Relaxed structures: amorphous C71H29 at 2.335 g/cm³

A learned potential made each cell by melting and quenching, and DFT then relaxed it at 0 K.

A cell of the glass, at a fixed density (C88H36), relaxed in r2SCAN+rVV10:
124
Lattice="9.1952 0 0 0 9.1952 0 0 0 9.1952" pbc="T T T"
H 5.004 5.916 0.06
C 8.428 8.372 0.244
C 2.737 3.296 0.329
C 6.783 5.255 0.288
C 4.288 6.728 0.264
C 3.045 1.627 0.511
C 5.437 1.688 0.54
C 2.989 6.179 0.618
H 3.247 8.588 0.616
C 5.599 3.074 0.676
C 0.656 4.826 0.672
C 0.049 7.213 0.668
C 1.73 0.933 0.772
H 8.793 4.625 0.795
C 6.125 8.078 0.921
H 1.817 9.08 1.012
H 8.993 1.805 1.174
C 4.254 1.105 1.339
C 3.429 4.091 1.279
H 6.627 5.622 1.285
C 4.825 7.573 1.372
H 7.319 1.889 1.533
C 3.892 8.782 1.454
C 8.13 9.136 1.621
H 1.322 1.368 1.683
C 4.806 3.777 1.679
C 8.24 1.397 1.804
H 8.53 3.381 1.769
H 5.277 4.718 1.896
C 2.811 5.339 1.852
C 0.157 7.207 2.006
C 6.767 8.726 2.039
C 1.269 5.028 2.069
H 3.261 8.698 2.349
H 1.522 2.958 2.525
H 5.665 6.055 2.537
C 9.004 8.442 2.565
H 7.209 4.906 2.746
C 0.738 6.212 2.749
C 4.871 6.788 2.69
C 4.213 1.66 2.779
C 8.717 3.36 2.831
C 4.982 2.918 2.91
C 0.972 3.81 2.948
H 3.168 1.862 3.04
C 3.598 6.032 2.991
C 8.554 1.887 3.223
C 7.503 4.078 3.39
C 6.305 8.737 3.358
H 4.564 0.916 3.486
C 6.372 2.999 3.578
C 0.366 8.888 3.72
C 5.469 7.586 3.871
C 0.463 1.121 3.971
C 1.03 6.49 4.028
C 7.271 1.833 4.125
H 5.139 4.665 4.069
H 7.887 6.622 4.077
C 5.076 3.592 4.187
C 1.539 4.008 4.305
C 3.178 6.011 4.256
H 6.205 6.898 4.289
C 6.665 0.468 4.358
C 1.023 7.872 4.497
C 7.824 4.603 4.732
C 1.843 5.44 4.695
H 3.873 8.649 4.779
C 1.457 1.546 4.855
C 7.871 5.974 4.938
C 1.929 2.954 5.072
C 4.605 7.895 5.097
C 7.546 2.337 5.517
C 4.541 3.235 5.534
C 3.776 6.673 5.458
C 1.78 8.258 5.566
C 6.369 0.323 5.749
C 2.092 0.495 5.69
H 4.913 2.254 5.811
C 7.859 3.678 5.768
H 6.102 4.638 5.928
C 3.015 3.298 6.091
C 1.83 5.675 6.171
C 7.72 6.532 6.201
C 5.402 8.533 6.242
C 5.156 4.356 6.321
C 2.456 7.11 6.307
H 7.681 7.608 6.312
C 6.994 1.436 6.43
C 4.216 5.501 6.383
H 0.831 5.55 6.568
C 2.919 0.899 6.711
C 2.921 4.751 6.687
C 3.094 2.236 7.16
C 7.834 4.216 7.165
C 7.476 5.724 7.283
H 4.566 5.992 7.266
H 3.251 0.146 7.398
H 0.406 2.6 7.421
H 5.242 4.065 7.36
H 8.858 4.206 7.548
C 5.148 8.233 7.585
H 8.373 0.394 7.65
H 0.448 8.439 7.722
C 6.746 1.913 7.754
H 2.951 4.647 7.756
C 2.784 7.231 7.771
H 1.632 0.882 7.963
C 7.043 3.269 8.042
H 1.548 4.2 8.137
H 0.156 6.032 8.121
C 4.086 7.476 8.185
C 9.098 9.166 8.337
C 3.303 2.389 8.495
C 0.477 2.497 8.508
C 7.113 6.222 8.546
C 6.083 8.756 8.644
C 0.906 1.063 8.729
C 6.155 1.059 8.713
C 2.104 6.517 8.832
H 8.675 2.636 8.885
C 7.109 7.696 9.024
C 1.334 3.683 9.059
C 0.683 6.144 9.057
C 6.542 3.851 9.193

A cell of the glass, at a fixed density (C88H36), relaxed in r2SCAN+rVV10:
124
Lattice="9.1952 0 0 0 9.1952 0 0 0 9.1952" pbc="T T T"
C 4.07 1.326 0.149
H 0.998 5.27 0.053
H 5.741 6.959 0.063
C 9.091 8.807 0.137
C 1.186 6.322 0.193
C 6.793 7.169 0.24
C 6.636 8.74 0.335
H 8.962 4.371 0.384
C 2.634 6.545 0.436
H 7.5 2.495 0.531
C 5.134 3.578 0.533
H 2.133 4.052 0.488
C 2.79 8.023 0.61
H 5.354 5.584 0.717
H 9.119 2.138 1.071
C 8.201 2.667 1.35
C 0.026 8.184 1.341
C 3.939 8.31 1.283
C 4.469 0.506 1.39
C 8.524 4.173 1.351
C 2.488 4.217 1.501
C 7.124 6.481 1.516
C 0.579 6.87 1.455
H 3.313 3.528 1.614
H 5.362 3.467 1.587
C 3.065 5.626 1.552
C 6.034 0.07 1.685
H 1.879 1.371 1.667
C 7.404 5.133 1.699
C 4.582 7.364 2.038
H 8.611 8.547 2.149
C 4.057 6.062 2.378
C 7.61 2.07 2.6
C 1.509 3.843 2.59
C 0.219 4.577 2.613
C 0.4 6.115 2.59
C 5.755 8.039 2.62
C 3.781 1.035 2.708
C 6.754 0.964 2.68
C 2.279 1.434 2.68
C 6.938 7.211 2.702
H 4.356 1.918 3
C 7.082 4.834 3.045
C 1.858 2.757 3.324
H 4.063 4.208 3.311
C 4.527 5.179 3.536
H 3.292 8.304 3.514
H 1.518 8.678 3.466
H 0.395 0.825 3.637
C 8.308 4.208 3.645
C 1.452 0.545 3.685
C 7.71 2.836 3.765
C 5.96 4.878 3.785
C 9.115 6.833 3.764
C 7.853 7.302 3.797
C 3.928 9.146 3.768
C 6.14 0.698 3.923
C 5.327 8.651 3.913
H 3.848 3.107 4.598
H 8.466 4.653 4.609
H 0.581 7.065 4.588
H 7.592 7.938 4.632
C 6.652 2.829 4.714
C 5.806 1.727 4.794
C 1.872 2.539 4.81
C 3.91 5.593 4.877
H 5.992 6.849 4.87
C 2.088 1.06 4.979
C 3.535 0.473 5.076
C 6.175 4.192 5.077
C 5.292 7.65 5.097
H 0.766 4.289 5.235
H 1.978 7.35 5.246
H 0.94 2.749 5.325
C 4 6.854 5.32
C 3.127 3.188 5.415
C 4.63 1.295 5.743
H 5.289 4.131 5.666
H 6.839 4.79 5.691
H 8.433 1.334 5.94
C 3.247 4.63 5.89
C 0.848 4.972 6.043
C 2.757 7.408 6.01
H 8.034 5.35 6.135
H 0.176 8.561 6.265
C 3.049 8.806 6.261
C 1.91 0.58 6.418
C 2.046 5.309 6.44
H 6.951 8.147 6.392
C 5.86 8.274 6.393
C 3.753 2.268 6.526
C 5.569 0.529 6.629
C 8.85 5.146 6.84
C 0.618 0.098 6.956
C 8.809 1.264 6.974
C 4.122 4.423 7.149
H 3.751 8.849 7.087
C 2.236 6.557 7.215
H 5.547 7.646 7.233
C 6.399 1.355 7.328
C 2.55 1.635 7.34
C 0.115 2.653 7.302
C 8.47 3.737 7.338
C 6.122 2.752 7.428
C 4.622 3.052 7.466
C 7.056 3.789 7.677
C 8.714 6.317 7.744
C 7.673 0.892 7.828
C 1.517 2.691 7.826
H 1.932 3.695 7.821
C 4.241 5.284 8.132
C 0.884 7.003 8.052
H 3.997 7.345 8.178
C 6.666 5.022 8.283
C 3.374 6.455 8.26
C 0.909 8.544 8.27
C 7.469 6.276 8.377
C 2.991 0.895 8.599
H 5.84 8.958 8.823
C 7.839 0.176 8.948
H 1.358 2.464 8.891
C 2.234 8.917 8.922
C 4.587 2.621 8.963
C 5.348 4.916 9.082

A cell of the glass, at a fixed density (C88H36), relaxed in r2SCAN+rVV10:
124
Lattice="9.1952 0 0 0 9.1952 0 0 0 9.1952" pbc="T T T"
C 2.245 3.107 0.167
C 5.106 5.842 0.27
C 1.533 1.763 0.4
C 8.458 3.984 0.402
C 7.761 8.482 0.525
C 6.002 2.325 0.615
H 0.688 8.556 0.572
C 0.051 1.634 0.826
C 7.333 4.899 0.765
C 5.355 8.949 0.764
C 4.633 2.391 0.939
C 1.402 6.206 0.929
C 2.491 7.123 0.854
H 2.15 1.105 1.015
C 8.373 2.788 0.998
H 2.111 3.79 0.993
C 9.03 8.53 1.246
C 6.71 9.066 1.222
C 7.087 2.294 1.656
C 4.698 5.52 1.665
H 5.024 4.499 1.834
H 3.626 5.541 1.794
H 9.183 7.681 1.886
C 3.045 7.793 1.922
C 4.352 8.637 1.933
C 8.905 0.622 1.989
C 7.515 5.283 2.132
H 3.284 3.927 2.19
C 0.883 5.926 2.18
C 7.3 0.85 2.257
H 2.235 2.578 2.308
C 4.252 2.113 2.402
H 6.821 2.963 2.474
C 8.788 5.445 2.608
C 5.414 6.385 2.637
H 0.574 2.871 2.734
C 5.328 7.713 2.729
H 1.649 0.445 2.8
C 4.02 0.669 2.8
C 3.088 3.04 2.759
H 7.987 7.675 2.943
H 5.132 2.405 2.972
C 0.661 0.738 3.155
C 2.566 7.492 3.232
C 6.518 5.62 3.286
C 1.486 6.551 3.357
C 6.589 0.611 3.589
C 0.578 2.173 3.574
H 5.301 3.827 3.705
C 6.185 8.377 3.73
H 8.749 2.205 3.912
H 2.209 4.56 3.876
C 7.541 7.732 3.925
C 3.551 0.352 4.047
C 2.588 3.564 4.086
C 6.131 4.403 4.097
C 8.709 5.559 4.084
C 2.987 8.277 4.298
C 7.35 3.6 4.4
C 7.389 6.299 4.355
C 0.298 0.108 4.466
C 0.702 6.293 4.451
C 8.534 4.184 4.642
C 1.459 2.737 4.668
H 4.536 6.553 4.728
H 5.623 8.261 4.654
C 6.374 1.277 4.76
H 3.359 3.73 4.821
C 8.417 8.558 4.804
H 4.05 2.153 5.041
C 6.787 2.541 5.234
C 3.493 1.241 5.262
C 0.416 3.584 5.455
C 4.008 6.047 5.521
H 0.811 6.584 5.462
C 2.067 1.667 5.601
C 2.52 7.883 5.615
C 1.016 0.596 5.716
C 5.916 4.664 5.662
C 6.846 5.95 5.769
C 5.709 0.532 5.858
H 0.919 4.389 5.979
C 4.525 4.94 6.105
C 2.886 6.619 6.055
H 9.125 2.923 6.182
C 6.206 3.267 6.242
H 6.249 6.764 6.17
C 7.947 8.624 6.166
C 4.388 0.606 6.347
C 1.497 8.509 6.265
H 0.251 1.001 6.387
H 7.682 5.814 6.459
C 6.617 8.958 6.515
H 2.181 2.108 6.592
C 3.741 4.211 7.052
C 2.169 5.96 7.076
C 0.715 7.805 7.211
C 8.582 8.241 7.331
C 2.492 4.661 7.428
C 5.628 2.848 7.51
H 1.253 2.991 7.526
C 4.169 0.074 7.644
H 4.889 6.787 7.645
H 8.839 4.547 7.656
C 1.112 6.597 7.707
C 6.435 8.677 7.849
C 4.328 3.214 7.886
H 6.552 5.155 8.03
H 7.458 2.094 8.226
C 1.551 3.786 8.207
C 3.049 8.663 8.289
C 7.634 8.24 8.386
C 6.433 2.316 8.486
C 5.282 8.97 8.519
H 2.105 9.118 8.463
H 1.563 1.341 8.595
C 0.242 4.504 8.584
C 4.431 6.646 8.608
C 0.537 5.961 8.901
C 3.263 7.444 8.857
C 3.75 2.853 9.127
C 6.362 5.291 9.087
H 8.777 6.432 9.132
H 8.782 1.128 9.16

A cell of the glass, at a fixed density (C89H36), relaxed in r2SCAN+rVV10:
125
Lattice="9.2288 0 0 0 9.2288 0 0 0 9.2288" pbc="T T T"
C 4.792 8.082 0.033
H 2.783 7.377 0.133
H 1.548 3.047 0.276
H 6.075 5.571 0.35
H 1.451 8.882 0.26
C 1.442 1.971 0.396
H 7.814 4.311 0.398
C 5.131 5.034 0.405
C 0.923 6.245 0.387
C 3.764 7.018 0.409
C 8.087 7.568 0.375
C 6.051 0.746 0.72
H 2.399 1.61 0.777
C 8.247 1.824 0.77
H 7.985 8.561 0.811
H 7.762 6.831 1.097
C 5.306 8.935 1.165
C 0.283 1.642 1.304
H 2.909 3.768 1.338
C 7.149 1.323 1.435
H 2.494 8.715 1.431
H 3.697 6.824 1.479
H 4.67 2.097 1.841
C 4.807 4.714 1.782
C 0.83 6.056 1.944
C 3.566 3.936 2.185
H 5.044 6.502 2.449
C 2.445 8.837 2.501
C 0.438 1.016 2.562
C 5.876 4.486 2.627
C 5.264 8.61 2.626
C 7.314 0.84 2.69
H 2.386 1.742 2.688
C 4.318 2.717 2.672
H 1.273 3.021 2.745
C 0.346 4.839 2.651
C 5.774 7.234 2.732
C 0.185 7.268 2.674
C 7.08 5.255 2.78
C 1.956 6.491 2.906
C 7.012 6.685 2.926
C 1.837 0.881 3.019
C 8.293 4.578 3.081
C 1.468 7.839 3.203
C 3.791 8.624 3.238
C 8.534 0.57 3.254
C 5.477 3.35 3.344
C 8.223 7.436 3.288
C 6.154 0.352 3.403
H 3.77 2.108 3.371
C 1.289 3.914 3.372
C 2.74 4.322 3.464
H 5.511 1.183 3.58
H 3.751 7.602 3.551
H 3.898 6.019 3.697
C 2.826 5.77 3.827
C 8.353 3.604 4.145
H 3.19 3.735 4.252
C 8.194 8.638 4.255
C 6.001 2.84 4.445
C 2.072 0.567 4.473
C 0.445 3.464 4.545
C 3.564 0.161 4.583
C 1.379 8.448 4.712
C 6.761 9.045 4.675
H 4.215 1.005 4.767
C 7.347 2.869 4.776
H 6.116 8.237 4.932
H 5.391 2.171 5.011
H 1.806 1.315 5.188
C 2.319 6.213 5.188
H 6.783 6.921 5.188
C 9.227 8.396 5.335
H 4.325 6.103 5.524
C 2.296 7.647 5.594
C 7.698 1.88 5.692
C 3.576 8.407 5.662
C 0.642 2.906 5.812
C 6.799 0.721 5.896
C 4.807 5.237 5.935
H 8.718 5.56 5.856
C 1.907 5.304 6.089
H 5.782 0.985 6.162
C 2.653 4.085 6.184
C 6.609 6.773 6.242
C 4.04 4.13 6.312
C 6.095 5.382 6.32
C 8.878 2.095 6.351
C 1.9 2.952 6.477
H 1.945 7.622 6.618
C 8.969 7.999 6.64
H 7.131 0.133 6.741
C 4.413 8.265 6.783
C 8.767 5.694 6.946
C 4.63 3.085 7.033
C 6.745 4.378 7.037
C 5.557 7.593 6.974
C 7.864 7.035 7.069
C 2.365 1.975 7.322
C 1.027 5.563 7.26
C 6 3.211 7.388
C 3.799 2.019 7.514
C 7.992 4.606 7.557
C 9.011 1.613 7.713
H 8.511 0.654 7.751
H 4.345 5.973 7.914
C 0.535 8.08 7.89
C 4.522 1.027 8.146
C 1.252 1.34 8.2
C 6.617 2.295 8.219
C 4.033 8.91 8.205
C 5.939 7.61 8.349
H 2.954 8.847 8.305
C 7.257 7.398 8.417
H 3.026 3.869 8.459
C 1.603 5.502 8.534
C 1.219 9.096 8.456
C 5.805 1.279 8.664
C 8.063 2.427 8.672
C 2.858 4.898 8.715
C 8.387 3.897 8.774
C 4.018 5.728 8.941
H 0.198 4.045 9.015
C 0.177 7.231 9.089
H 5.302 4.059 9.167

A cell of the glass, at a fixed density (C88H36), relaxed in r2SCAN+rVV10:
124
Lattice="9.1952 0 0 0 9.1952 0 0 0 9.1952" pbc="T T T"
C 2.603 1.071 0.037
H 2.741 5.658 0.056
C 1.934 4.968 0.286
C 2.568 3.549 0.44
C 8.41 3.48 0.405
H 1.727 7.266 0.435
H 5.549 4.851 0.478
H 4.588 8.899 0.496
C 4.868 2.68 0.559
C 6.699 9.1 0.749
C 2.207 0.086 0.832
C 5.474 5.899 0.805
C 7.891 6.427 0.844
C 6.212 2.792 0.979
C 2.423 7.839 1.031
C 9.03 0.356 1.057
H 8.388 7.357 1.111
H 8.608 5.677 1.162
C 5.372 8.857 1.214
C 3.769 3.239 1.278
H 4.56 5.916 1.398
C 7.757 0.148 1.632
C 6.67 6.182 1.579
C 1.072 0.273 1.693
C 1.505 5.224 1.68
C 8.757 3.619 1.83
C 2.913 7.205 2.165
C 6.593 2.781 2.337
C 0.627 4.388 2.34
H 3.398 0.89 2.543
C 5.107 8.473 2.469
C 3.671 3.184 2.63
C 2.27 5.999 2.599
C 7.866 3.082 2.837
C 6.776 5.934 2.93
H 2.767 3.556 3.033
H 8.78 6.555 2.978
C 3.786 8.026 3.049
C 7.545 0.017 3.063
C 1.471 0.28 3.093
H 4.709 5.601 3.105
C 3.013 0.163 3.24
C 5.726 2.024 3.199
H 5.71 4.233 3.238
H 0.915 7.496 3.425
H 1.21 1.267 3.506
C 4.43 2.346 3.5
C 7.989 6.097 3.538
C 6.048 8.736 3.499
C 5.64 5.263 3.55
C 6.511 0.92 3.713
C 1.029 4.366 3.779
H 1.515 3.384 3.889
C 2.134 5.423 3.906
C 0.77 8.419 3.979
C 8.542 8.835 4.11
C 8.156 3.114 4.337
C 4.114 7.657 4.532
C 3.257 0.542 4.627
C 3.621 1.848 4.708
C 9.119 4.255 4.819
C 5.552 8.276 4.832
C 3.154 5.32 4.873
C 8.279 5.585 4.879
C 5.571 5.351 5.042
C 6.931 1.014 5.124
H 5.499 3.212 5.122
C 4.265 6.309 5.217
H 6.157 7.464 5.209
C 8.068 0.057 5.331
H 1.003 1.892 5.29
H 8.962 6.303 5.348
C 1.49 8.348 5.292
C 7.566 2.369 5.372
C 2.93 2.846 5.421
C 3.559 4.07 5.368
C 3.027 8.448 5.383
C 5.02 4.059 5.595
C 5.813 0.271 5.728
C 6.972 5.561 5.699
C 1.538 2.601 5.926
C 0.67 3.869 6.168
H 7.027 6.502 6.212
C 0.828 8.665 6.441
H 7.078 4.815 6.476
H 1.741 5.821 6.536
H 5.22 3.877 6.647
C 4.168 6.756 6.617
C 8.659 9.007 6.578
C 7.798 2.692 6.777
C 3.466 8.072 6.819
C 5.313 0.613 6.897
H 1.642 2.075 6.88
C 1.538 4.864 7.007
H 0.004 6.509 7.009
H 6.406 7.437 7.112
C 8.847 3.487 7.167
H 2.491 4.384 7.189
H 5.447 5.269 7.346
C 4.12 0.059 7.441
H 1.374 8.698 7.363
H 2.618 7.809 7.459
C 5.716 1.743 7.685
C 4.665 5.921 7.701
C 6.911 2.444 7.835
C 8.166 0.006 7.964
H 3.927 5.22 8.114
C 9.168 6.384 8.081
C 6.573 7.359 8.182
C 3.684 0.983 8.339
H 7.314 5.363 8.321
H 0.779 0.85 8.393
C 0.855 5.073 8.353
C 9.09 3.952 8.45
H 0.453 7.265 8.497
C 4.694 1.983 8.559
H 1.137 2.509 8.563
C 7.725 6.346 8.568
C 7.01 8.703 8.612
C 9.074 0.514 8.842
C 5.291 6.75 8.766
H 4.573 7.517 9.011
C 2.016 2.426 9.175
C 7.205 2.857 9.183

A cell of the glass, at a fixed density (C88H36), relaxed in r2SCAN+rVV10:
124
Lattice="9.1952 0 0 0 9.1952 0 0 0 9.1952" pbc="T T T"
C 4.984 0.194 0.27
C 1.729 2.276 0.402
C 0.309 6.184 0.404
H 1.901 7.686 0.364
H 5.924 5.918 0.521
H 7.542 3.047 0.593
C 0.555 4.676 0.569
C 6.143 6.973 0.568
C 1.979 4.581 0.845
C 7.75 8.737 0.787
H 5.845 0.491 0.854
C 3.801 0.912 0.935
C 2.587 3.374 0.944
C 1.543 6.872 0.988
C 7.355 7.364 0.984
C 2.519 5.787 1.181
C 8.308 6.346 1.264
C 0.918 1.518 1.45
C 3.895 3.309 1.491
C 7.973 2.889 1.599
C 3.821 5.752 1.605
C 8.765 1.597 1.655
C 4.544 2.046 1.721
C 4.475 4.559 1.733
H 4.37 6.655 1.748
C 8.246 0.204 1.825
C 8.952 4.124 1.863
H 5.521 4.608 1.929
H 1.287 7.298 1.943
C 2.993 0.195 1.96
C 1.63 0.472 2.14
C 8.109 5.304 2.066
H 4.605 8.204 2.524
C 5.682 1.928 2.619
C 6.759 2.96 2.58
H 1.587 3.41 2.722
C 3.575 8.423 2.719
H 6.36 8.371 2.759
C 8.713 8.694 3.027
C 0.754 4.02 3.054
C 0.944 8.914 3.093
H 1.183 5.025 3.167
C 7.35 5.222 3.239
C 6.675 4.022 3.425
H 5.303 6.76 3.408
C 6.178 1.1 3.698
C 2.86 7.719 3.678
C 6.431 8.84 3.734
C 1.559 8.043 3.939
H 3.717 1.327 3.952
C 8.47 7.344 4.076
H 5.891 3.986 4.154
C 7.55 6.188 4.221
C 4.745 6.35 4.224
C 7.833 8.663 4.228
H 9.172 2.498 4.288
H 2.545 3.502 4.326
C 0.463 3.462 4.432
C 3.406 6.632 4.393
H 5.729 8.326 4.379
H 1.474 1.17 4.57
C 0.587 7.44 4.924
C 3.573 1.392 5.024
C 6.642 1.719 4.98
H 4.125 3.403 4.951
H 8.951 4.055 5.006
C 1.856 3.189 5.115
C 8.425 0.177 5.336
C 2.081 1.694 5.29
C 5.423 5.759 5.258
C 2.631 5.981 5.333
C 6.83 6.023 5.394
H 3.78 8.455 5.384
H 5.204 0.242 5.581
C 4.325 2.561 5.608
C 4.142 0.207 5.734
C 7.878 1.402 5.657
C 5.801 2.531 5.721
H 0.586 5.4 5.657
C 1.204 6.29 5.736
C 0.292 8.65 5.817
H 5.937 7.941 6.034
C 3.282 5.014 6.077
C 4.662 5.113 6.226
C 2.487 3.81 6.446
C 6.364 3.427 6.636
C 1.695 1.24 6.722
C 8.457 2.228 6.659
C 7.238 6.557 6.708
C 1.297 9.01 6.693
C 6.578 7.747 6.876
C 3.553 2.823 6.976
C 7.695 3.39 6.989
C 3.93 0.317 7.236
H 1.734 4.039 7.183
C 0.509 1.975 7.303
C 5.408 4.362 7.265
C 1.346 6.643 7.277
C 2.03 7.972 7.283
H 4.744 6.737 7.396
C 2.983 1.485 7.544
C 8.182 5.833 7.534
C 3.318 8.212 7.643
C 8.353 4.455 7.688
H 2.015 5.892 7.69
H 5.622 1.545 7.764
H 5.923 5.046 7.941
H 8.369 0.041 8.024
C 5.219 0.568 7.987
C 4.382 3.572 7.995
C 6.29 8.664 7.987
C 0.056 6.644 8.16
C 4.233 7.25 8.224
H 8.93 7.674 8.218
C 0.723 2.696 8.502
H 3.747 4.279 8.517
C 0.128 3.922 8.601
C 7.486 0.133 8.656
H 7.326 1.209 8.738
H 4.85 2.93 8.727
H 3.726 6.456 8.759
H 2.146 0.333 8.999
C 2.698 1.273 9.043
C 5.319 7.924 9.031
